Relaxed structures from a DFT study of randomly placed Al vacancies in IrAl (Pm-3m); 2.8 per 100 lattice sites, or 6% of the Al sites

They can include metastable forms, forms that only their symmetry keeps from distorting, and reference structures, such as a clean host or a free molecule. Many lattices were held, and may come from another functional. Learned potentials proposed many of the starting structures, and made any amorphous part.

A periodic cell (100 Al and 106 Ir atoms), relaxed in PBEsol with the lattice free:
206
Lattice="-0.002 -11.9109 5.9504 2.9768 -5.9578 -11.9064 14.8667 2.9788 2.9723" pbc="T T T"
Al 4.488 -7.455 -10.355
Al 10.395 -4.484 -10.407
Ir 3.003 -11.913 -8.908
Ir 2.999 -8.935 -8.915
Ir 5.984 -8.924 -8.937
Ir 2.983 -5.964 -8.934
Ir 5.958 -5.976 -8.929
Ir 8.942 -5.968 -8.909
Ir 11.884 -5.954 -8.904
Al 4.501 -13.38 -7.41
Al 10.358 -10.388 -7.384
Al 4.535 -10.307 -7.379
Al 7.401 -7.439 -7.373
Al 10.369 -7.413 -7.392
Al 13.367 -7.42 -7.434
Al 4.482 -4.564 -7.409
Al 7.483 -4.498 -7.426
Al 13.316 -4.463 -7.431
Al 16.383 -4.474 -7.431
Al 7.427 -10.398 -7.348
Ir 2.98 -14.908 -5.96
Ir 5.948 -14.936 -5.951
Ir 2.988 -11.918 -5.951
Ir 5.953 -5.967 -5.957
Ir 8.93 -5.947 -5.953
Ir 2.995 -2.968 -5.972
Ir 5.951 -2.966 -5.966
Ir 8.914 -2.965 -5.955
Ir 14.872 -2.984 -5.967
Ir 5.969 -11.945 -5.938
Ir 8.919 -11.928 -5.943
Ir 11.894 -11.903 -5.945
Ir 2.967 -8.931 -5.938
Ir 5.998 -8.912 -5.909
Ir 8.903 -8.923 -5.924
Ir 11.916 -8.933 -5.939
Ir 14.886 -8.923 -5.95
Ir 2.967 -5.963 -5.946
Ir 11.898 -5.948 -5.941
Ir 14.88 -5.939 -5.95
Ir 11.875 -2.963 -5.948
Al 13.331 -13.453 -4.465
Al 4.486 -13.409 -4.462
Al 7.473 -13.42 -4.46
Al 10.385 -13.428 -4.462
Al 4.553 -10.401 -4.485
Al 10.325 -10.41 -4.469
Al 13.379 -10.429 -4.465
Al 16.368 -10.421 -4.462
Al 4.515 -7.437 -4.536
Al 10.332 -7.431 -4.478
Al 13.362 -7.409 -4.482
Al 16.385 -7.419 -4.46
Al 4.423 -4.491 -4.494
Al 7.421 -4.543 -4.512
Al 10.381 -4.468 -4.528
Al 16.425 -4.453 -4.451
Al 13.371 -4.438 -4.46
Al 10.368 -1.474 -4.469
Al 13.356 -1.506 -4.483
Al 4.475 -16.415 -4.448
Al 7.443 -16.421 -4.44
Al 16.378 -1.51 -4.403
Ir 2.979 -14.897 -2.988
Ir 5.94 -14.92 -2.973
Ir 8.92 -14.926 -2.966
Ir 11.878 -14.901 -2.964
Ir 14.881 -14.91 -2.988
Ir 2.973 -11.907 -2.991
Ir 5.956 -11.938 -2.996
Ir 8.918 -11.922 -2.991
Ir 11.891 -11.899 -2.983
Ir 14.87 -11.931 -2.989
Ir 2.956 -8.934 -2.993
Ir 5.971 -8.921 -3.019
Ir 8.896 -8.92 -3.015
Ir 11.911 -8.924 -2.993
Ir 14.875 -8.932 -2.987
Ir 2.973 -5.963 -2.988
Ir 5.955 -5.951 -2.996
Ir 14.852 -5.953 -2.981
Ir 8.912 -5.942 -2.981
Ir 11.882 -5.949 -2.967
Ir 2.99 -2.982 -3.003
Ir 5.966 -2.983 -3.003
Ir 8.902 -2.978 -2.973
Ir 11.856 -2.97 -2.962
Ir 14.844 -2.979 -2.99
Al 4.512 -10.388 -1.551
Al 7.426 -10.405 -1.586
Al 4.488 -7.449 -1.559
Al 7.425 -7.447 -1.569
Al 1.511 -4.471 -1.559
Al 4.475 -13.401 -1.5
Al 7.444 -13.409 -1.511
Al 10.371 -13.434 -1.51
Al 13.357 -13.421 -1.498
Al 16.381 -13.434 -1.477
Al 1.501 -10.413 -1.504
Al 10.354 -10.389 -1.541
Al 13.374 -10.425 -1.497
Al 16.365 -10.43 -1.498
Al 10.354 -7.469 -1.53
Al 1.501 -7.424 -1.51
Al 13.367 -7.438 -1.498
Al 16.379 -7.421 -1.519
Al 4.475 -4.491 -1.532
Al 7.421 -4.483 -1.508
Al 10.367 -4.486 -1.508
Al 13.369 -4.448 -1.492
Al 16.361 -4.397 -1.511
Al 1.505 -1.515 -1.516
Al 4.465 -1.506 -1.522
Al 10.37 -1.476 -1.491
Al 13.427 -1.492 -1.502
Al 7.422 -1.439 -1.501
Ir 2.985 -11.886 -0.02
Ir 5.958 -11.887 -0.023
Ir 8.907 -11.875 -0.021
Ir 11.873 -11.89 -0.017
Ir 14.869 -11.926 -0.025
Ir 2.987 -8.92 -0.013
Ir 5.958 -8.925 -0.001
Ir 8.895 -8.925 0.005
Ir 11.88 -8.929 -0.007
Ir 14.866 -8.936 -0.014
Ir 2.987 -5.955 0.006
Ir 5.944 -5.965 0.008
Ir 8.904 -5.965 0.018
Ir 11.87 -5.957 0.005
Ir 14.856 -5.96 -0.013
Ir 2.986 -2.984 -0.018
Ir 5.947 -2.993 -0.018
Ir 8.898 -2.987 0.004
Ir 11.859 -2.965 0.003
Ir 14.856 -2.977 -0.007
Ir 0.014 -0.022 -0.023
Ir 2.968 -0.024 -0.027
Ir 5.945 -0.014 -0.018
Ir 8.898 0.004 -0.009
Ir 11.884 0 -0.012
Ir 14.874 -0.007 -0.02
Al 1.504 -13.469 1.461
Al 4.48 -13.392 1.479
Al 7.446 -13.406 1.458
Al 1.5 -10.416 1.472
Al 4.482 -10.415 1.483
Al 7.425 -10.416 1.535
Al 10.379 -10.415 1.492
Al 13.392 -10.446 1.488
Al 16.368 -10.438 1.483
Al 4.483 -7.454 1.51
Al 10.37 -7.461 1.511
Al 1.508 -7.433 1.494
Al 7.419 -7.447 1.511
Al 13.373 -7.443 1.478
Al 7.418 -4.463 1.5
Al 10.388 -4.457 1.496
Al 1.516 -4.448 1.513
Al 4.454 -4.445 1.51
Al 13.386 -4.437 1.464
Al 4.497 -1.455 1.499
Al 7.42 -1.468 1.497
Al 13.388 -1.482 1.473
Al 10.351 -1.443 1.496
Al 10.371 1.481 1.494
Al 13.405 1.461 1.459
Ir 14.863 -11.917 2.949
Ir 2.965 -11.902 2.95
Ir 5.944 -11.914 2.956
Ir 8.905 -11.904 2.966
Ir 11.88 -11.909 2.974
Ir 2.97 -8.937 2.981
Ir 5.943 -8.933 2.987
Ir 8.906 -8.925 2.99
Ir 11.901 -8.936 2.976
Ir 14.878 -8.92 2.96
Ir 2.988 -5.956 2.993
Ir 5.943 -5.939 2.993
Ir 8.905 -5.939 3.003
Ir 11.891 -5.948 2.978
Ir 14.869 -5.939 2.965
Ir 5.953 -2.977 2.974
Ir 8.91 -2.977 2.996
Ir 11.894 -2.959 2.981
Ir 14.881 -2.964 2.984
Ir 11.91 0.006 2.979
Ir 14.895 -0.005 2.968
Al 13.393 -10.442 4.449
Al 1.497 -10.433 4.46
Al 4.521 -10.441 4.46
Al 10.333 -10.425 4.461
Al 4.477 -7.457 4.493
Al 7.4 -7.483 4.5
Al 10.38 -7.457 4.475
Al 13.382 -7.441 4.458
Al 10.401 -4.456 4.474
Al 13.389 -4.448 4.468
Al 13.415 -1.459 4.49
Ir 8.901 -8.947 5.948
Ir 11.9 -8.946 5.94
Ir 14.877 -8.93 5.923
Ir 14.873 -5.951 5.948
Ir 5.941 -8.976 5.955
Ir 11.894 -5.961 5.952
Al 13.381 -7.462 7.434

A periodic cell (100 Al and 106 Ir atoms), relaxed in PBEsol with the lattice free:
206
Lattice="-2.9744 11.9087 5.949 2.9751 -5.9595 11.9085 14.8625 2.9745 0.0006" pbc="T T T"
Al 7.389 1.527 1.434
Al 7.411 4.477 1.443
Al 1.499 1.425 1.49
Al 4.471 1.518 1.451
Al 10.379 1.513 1.47
Al 13.398 4.442 1.51
Al 10.39 4.467 1.526
Ir 5.955 -0.019 2.941
Ir 2.99 -0.018 2.965
Ir 0.016 2.98 2.984
Ir 2.97 2.974 2.988
Ir 5.936 2.973 2.999
Ir 8.885 2.963 2.988
Ir 11.873 2.965 2.963
Ir 14.874 2.952 2.963
Ir 5.956 5.944 3.007
Ir 8.912 5.944 2.994
Ir 0.002 5.969 2.979
Ir 2.973 5.959 2.993
Ir 11.91 5.96 2.991
Al 1.439 -1.498 4.4
Al 4.457 -1.495 4.443
Al 1.481 1.448 4.445
Al 4.444 1.453 4.436
Al 13.399 4.357 4.441
Al 7.421 1.472 4.452
Al 10.449 1.478 4.452
Al 10.407 4.449 4.461
Al 1.488 4.522 4.466
Al 4.455 4.474 4.467
Al 7.43 4.506 4.47
Al 4.466 7.434 4.462
Al 10.349 7.438 4.462
Al 13.395 7.45 4.463
Al -1.432 7.461 4.476
Al 7.427 10.367 4.46
Al 10.403 10.43 4.477
Ir 5.951 -0.022 5.941
Ir 8.908 -0.018 5.923
Ir 11.879 -0.007 5.942
Ir 8.901 2.944 5.95
Ir 0.006 2.957 5.938
Ir 11.913 5.951 5.935
Ir -0.005 8.923 5.947
Ir 2.968 8.902 5.935
Ir 5.967 8.914 5.936
Ir 8.923 8.935 5.946
Ir 11.894 8.93 5.944
Ir 0.015 11.911 5.943
Ir 2.973 11.889 5.928
Ir 5.933 11.913 5.929
Ir 8.896 11.934 5.929
Ir 11.871 11.914 5.933
Ir 2.981 -0.029 5.959
Ir 14.87 0 5.963
Ir 2.97 2.948 5.95
Ir 5.943 2.947 5.958
Ir 14.865 2.941 5.963
Ir 11.88 2.956 5.951
Ir 8.929 5.942 5.953
Ir -0.004 5.956 5.953
Ir 2.965 5.955 5.95
Ir 5.96 5.952 5.954
Al 1.473 -1.501 7.439
Al 1.466 1.455 7.418
Al 13.35 1.459 7.408
Al 10.405 4.45 7.4
Al 13.371 4.434 7.418
Al 1.487 4.471 7.417
Al 4.461 4.492 7.399
Al 7.434 4.463 7.425
Al 4.465 7.438 7.409
Al 7.444 7.442 7.378
Al 10.403 7.439 7.416
Al -1.501 7.531 7.439
Al 1.469 7.453 7.375
Al 13.395 7.461 7.413
Al 1.432 10.401 7.409
Al 4.457 10.376 7.378
Al 7.441 10.431 7.427
Al 10.396 10.43 7.423
Al 4.473 -1.497 7.457
Al 7.447 -1.491 7.512
Al 10.412 -1.47 7.491
Al 7.458 1.442 7.477
Al 10.385 1.444 7.465
Al 4.474 1.462 7.45
Al 10.453 13.397 7.478
Ir 2.969 -2.976 8.949
Ir 5.94 -2.968 8.949
Ir 2.954 -0.009 8.935
Ir 5.931 -0.006 8.931
Ir 8.921 -0.027 8.949
Ir 11.906 -0.004 8.944
Ir 2.971 2.973 8.914
Ir 5.949 2.984 8.924
Ir 8.917 2.99 8.933
Ir 11.878 2.972 8.938
Ir 11.893 5.946 8.918
Ir 14.859 5.942 8.922
Ir 0 5.95 8.93
Ir 2.972 5.957 8.933
Ir 5.954 5.959 8.937
Ir 8.919 5.958 8.933
Ir 0.013 8.93 8.932
Ir 2.987 8.919 8.916
Ir 5.959 8.923 8.915
Ir 8.924 8.924 8.928
Ir 11.89 8.916 8.919
Ir 5.922 11.906 8.891
Ir 8.899 11.919 8.894
Ir 11.886 11.916 8.912
Ir 8.92 -2.938 8.967
Ir 14.872 -0.006 8.962
Ir 14.845 2.96 8.95
Al 4.481 -4.468 10.448
Al 4.512 -1.491 10.433
Al 13.334 -1.485 10.438
Al 7.444 1.413 10.419
Al 10.39 1.408 10.426
Al 1.479 1.486 10.415
Al 4.472 1.478 10.416
Al 13.359 1.469 10.432
Al 16.349 1.48 10.44
Al 1.489 4.468 10.417
Al 4.465 4.468 10.416
Al 7.432 4.463 10.428
Al 10.398 4.466 10.419
Al 13.362 4.457 10.424
Al 4.469 7.443 10.421
Al 7.436 7.446 10.422
Al 10.4 7.447 10.418
Al 13.376 7.445 10.414
Al 1.476 7.462 10.398
Al 4.46 10.414 10.392
Al 7.444 10.439 10.394
Al 13.362 10.445 10.398
Al 10.415 10.513 10.382
Al 16.377 -1.507 10.451
Ir 2.975 -2.965 11.926
Ir 5.932 -2.958 11.927
Ir 11.894 -2.959 11.911
Ir 14.869 -2.972 11.906
Ir 8.902 -2.935 11.893
Ir 2.962 0.007 11.899
Ir 5.931 0.003 11.902
Ir 8.918 -0.03 11.884
Ir 11.897 -0.009 11.913
Ir 14.879 -0.006 11.933
Ir 2.979 2.972 11.89
Ir 5.951 2.976 11.895
Ir 8.918 2.981 11.892
Ir 11.87 2.972 11.904
Ir 14.849 2.973 11.925
Ir 14.857 5.948 11.907
Ir 0.009 5.959 11.908
Ir 2.983 5.961 11.914
Ir 5.952 5.96 11.93
Ir 8.909 5.961 11.929
Ir 11.881 5.956 11.914
Ir 0.013 8.933 11.916
Ir 2.989 8.932 11.901
Ir 5.952 8.946 11.888
Ir 8.918 8.939 11.894
Ir 11.885 8.929 11.897
Al 4.477 -1.479 13.413
Al 7.437 -1.454 13.38
Al 7.463 1.441 13.383
Al 10.378 1.438 13.419
Al 1.495 1.485 13.41
Al 4.483 1.466 13.435
Al 13.345 1.457 13.404
Al 16.371 1.501 13.428
Al 4.474 4.448 13.415
Al 7.431 4.414 13.445
Al 10.388 4.446 13.416
Al 13.345 4.439 13.423
Al 1.515 4.452 13.418
Al 13.374 7.45 13.397
Al 1.516 7.463 13.419
Al 4.496 7.484 13.447
Al 7.404 7.488 13.445
Al 10.375 7.471 13.418
Al 10.394 10.439 13.387
Al 13.365 10.438 13.38
Ir 5.942 2.941 14.887
Ir 8.933 2.944 14.887
Ir 2.973 2.966 14.871
Ir 11.883 2.963 14.886
Ir 14.858 2.975 14.896
Ir 5.945 5.94 14.907
Ir 0.017 5.956 14.869
Ir 2.99 5.953 14.887
Ir 8.907 5.956 14.895
Ir 11.875 5.969 14.882
Ir 14.853 5.952 14.87
Ir 11.906 8.947 14.883
Ir 8.928 8.953 14.89
Al 4.45 4.39 16.379
Al 7.434 4.425 16.367
Al 1.508 4.452 16.431
Al 13.389 7.448 16.381
Al 4.454 7.498 16.398
Al 7.411 7.522 16.379
Al 10.384 7.462 16.372
Ir 0.009 5.946 17.85

A periodic cell (100 Al and 106 Ir atoms), relaxed in PBEsol with the lattice free:
206
Lattice="0.0018 -5.9535 11.9154 -8.9163 8.9266 5.9545 -11.8909 -8.9277 -2.9793" pbc="T T T"
Al -13.374 -7.442 -1.504
Al -10.376 -7.412 -1.519
Ir -11.889 -8.929 -0.026
Ir -14.862 -5.966 -0.006
Ir -8.924 -5.953 -0.002
Ir -11.891 -5.948 -0.018
Ir -8.914 -2.976 -0.007
Ir -5.961 -2.973 0.001
Al -7.444 -4.464 1.443
Al -13.355 -7.451 1.495
Al -10.4 -7.432 1.491
Al -16.33 -4.477 1.492
Al -13.358 -4.466 1.49
Al -10.389 -4.467 1.475
Al -4.491 -4.459 1.479
Al -13.375 -1.482 1.484
Al -10.385 -1.514 1.463
Al -7.44 -1.506 1.477
Al -4.492 -1.51 1.463
Al -1.493 -1.488 1.473
Al -4.461 1.478 1.476
Ir -11.877 -11.892 2.991
Ir -11.877 -8.919 2.976
Ir -8.909 -8.92 2.981
Ir -14.838 -5.955 2.978
Ir -11.884 -5.945 2.982
Ir -8.916 -5.946 3
Ir -5.959 -5.934 3.001
Ir -17.818 -3 2.971
Ir -14.856 -2.993 2.982
Ir -11.876 -2.973 2.981
Ir -8.924 -2.982 3
Ir -5.956 -2.978 3.009
Ir -2.978 -2.967 2.973
Ir -17.825 -0.008 2.968
Ir -14.861 -0.013 2.983
Ir -11.873 -0.003 2.966
Ir -8.918 -0.01 2.976
Ir -5.945 -0.009 2.987
Ir -2.971 -0.013 2.958
Ir -8.904 2.964 2.985
Ir -5.935 2.957 2.981
Al -19.294 -1.464 4.437
Al -16.351 1.541 4.413
Al -13.503 4.455 4.413
Al -10.431 -10.39 4.536
Al -13.355 -7.496 4.528
Al -10.406 -7.458 4.509
Al -7.431 -7.431 4.539
Al -16.318 -4.486 4.491
Al -13.341 -4.457 4.507
Al -10.407 -4.498 4.54
Al -7.458 -4.456 4.528
Al -4.466 -4.46 4.521
Al -16.344 -1.475 4.454
Al -13.38 -1.469 4.462
Al -10.413 -1.492 4.534
Al -7.45 -1.493 4.495
Al -4.446 -1.49 4.491
Al -1.475 -1.484 4.53
Al -13.391 1.488 4.465
Al -10.414 1.475 4.48
Al -7.443 1.459 4.493
Al -4.429 1.46 4.492
Al -10.412 4.46 4.46
Al -7.417 4.451 4.469
Ir -17.84 -2.978 5.948
Ir -11.893 2.999 5.95
Ir -11.896 5.946 5.935
Ir -8.906 5.954 5.945
Ir -11.888 -11.916 5.969
Ir -14.839 -8.928 5.96
Ir -11.898 -8.934 5.972
Ir -8.881 -8.926 5.964
Ir -11.9 -5.971 5.978
Ir -8.916 -5.971 5.992
Ir -14.851 -5.945 5.951
Ir -5.937 -5.944 5.976
Ir -14.868 -2.958 5.959
Ir -11.899 -2.956 5.972
Ir -8.931 -2.961 5.985
Ir -2.967 -2.973 5.967
Ir -5.946 -2.945 5.992
Ir -17.836 -0.002 5.952
Ir -14.884 0.003 5.96
Ir -11.906 0.017 5.956
Ir -8.931 0.01 5.966
Ir -5.939 -0.003 5.978
Ir -2.949 0.005 5.952
Ir -14.875 2.975 5.958
Ir -8.92 2.987 5.964
Ir -5.935 2.961 5.963
Al -13.367 -10.37 7.393
Al -10.381 -10.408 7.444
Al -16.263 -7.46 7.423
Al -10.405 -7.49 7.448
Al -16.336 -4.475 7.444
Al -13.363 -4.506 7.45
Al -16.352 -1.479 7.447
Al -10.43 1.441 7.45
Al -16.359 1.51 7.443
Al -13.398 1.508 7.434
Al -10.416 4.471 7.443
Al -7.424 4.465 7.45
Al -4.544 -7.466 7.467
Al -7.448 -4.504 7.451
Al -4.458 -4.462 7.455
Al -10.417 -4.438 7.454
Al -1.477 -4.404 7.452
Al -19.323 -1.476 7.463
Al -13.331 -1.476 7.451
Al -7.495 -1.48 7.456
Al -4.367 -1.463 7.473
Al -7.448 1.479 7.453
Al -4.421 1.475 7.467
Ir -11.907 -11.912 8.932
Ir -8.891 -11.916 8.914
Ir -14.861 -8.937 8.941
Ir -11.91 -8.942 8.938
Ir -8.883 -8.918 8.902
Ir -5.97 -8.925 8.919
Ir -17.841 -5.958 8.91
Ir -14.866 -5.952 8.918
Ir -11.9 -5.982 8.916
Ir -8.912 -5.965 8.917
Ir -2.965 -5.978 8.924
Ir -5.952 -5.936 8.935
Ir -17.824 -2.973 8.925
Ir -14.868 -2.964 8.911
Ir -11.904 -2.963 8.932
Ir -8.932 -2.958 8.928
Ir -2.964 -2.988 8.941
Ir -5.949 -2.942 8.924
Ir -14.877 0.014 8.926
Ir -11.911 0.013 8.942
Ir -8.938 0.013 8.939
Ir -5.953 0.006 8.934
Ir -11.899 2.999 8.939
Ir -8.935 2.996 8.934
Ir -5.958 2.971 8.937
Ir -8.919 5.97 8.918
Al -10.304 -10.396 10.346
Al -13.365 -10.41 10.404
Al -10.391 -7.466 10.383
Al -7.44 -7.491 10.36
Al -4.499 -7.461 10.396
Al -16.326 -7.429 10.415
Al -13.384 -7.427 10.379
Al -13.363 -4.461 10.398
Al -10.412 -4.503 10.36
Al -7.461 -4.457 10.376
Al -4.467 -4.465 10.376
Al -1.48 -4.455 10.407
Al -19.305 -4.445 10.439
Al -16.348 -1.487 10.444
Al -10.423 -1.492 10.366
Al -7.45 -1.487 10.409
Al -4.432 -1.475 10.407
Al -13.381 1.474 10.43
Al -10.417 1.478 10.42
Al -7.451 1.474 10.408
Al -10.405 4.484 10.447
Al -7.45 4.487 10.445
Al -16.323 -4.485 10.45
Al -13.407 -1.492 10.451
Ir -14.859 -8.942 11.928
Ir -11.893 -8.936 11.909
Ir -17.823 -5.957 11.905
Ir -14.844 -5.962 11.911
Ir -11.879 -5.958 11.914
Ir -2.986 -5.963 11.894
Ir -8.908 -5.95 11.904
Ir -5.958 -5.943 11.906
Ir -17.803 -2.985 11.896
Ir -14.862 -2.995 11.899
Ir -11.876 -2.988 11.92
Ir -8.921 -2.978 11.914
Ir -5.945 -2.975 11.902
Ir -2.977 -2.992 11.909
Ir -14.862 0.001 11.911
Ir -11.881 -0.012 11.932
Ir -8.917 -0.008 11.927
Ir -5.951 0.004 11.903
Ir -11.877 2.958 11.929
Ir -8.917 2.966 11.92
Al -16.332 -7.382 13.397
Al -13.45 -4.454 13.414
Al -10.406 -4.476 13.392
Al -7.432 -4.474 13.396
Al -19.245 -4.422 13.394
Al -16.342 -1.502 13.436
Al -13.417 -1.504 13.409
Al -10.404 -1.501 13.4
Al -7.418 -1.498 13.397
Al -4.435 -1.478 13.379
Al -10.401 1.479 13.409
Al -7.4 1.504 13.417
Ir -14.881 -3.001 14.875
Ir -11.875 -2.985 14.895
Ir -11.877 -0.019 14.892
Ir -8.894 -0.014 14.896
Ir -5.925 -0.021 14.894
Ir -8.913 2.964 14.889
Al -10.402 1.481 16.372
Al -7.4 1.502 16.376
Ir -8.917 2.976 17.848
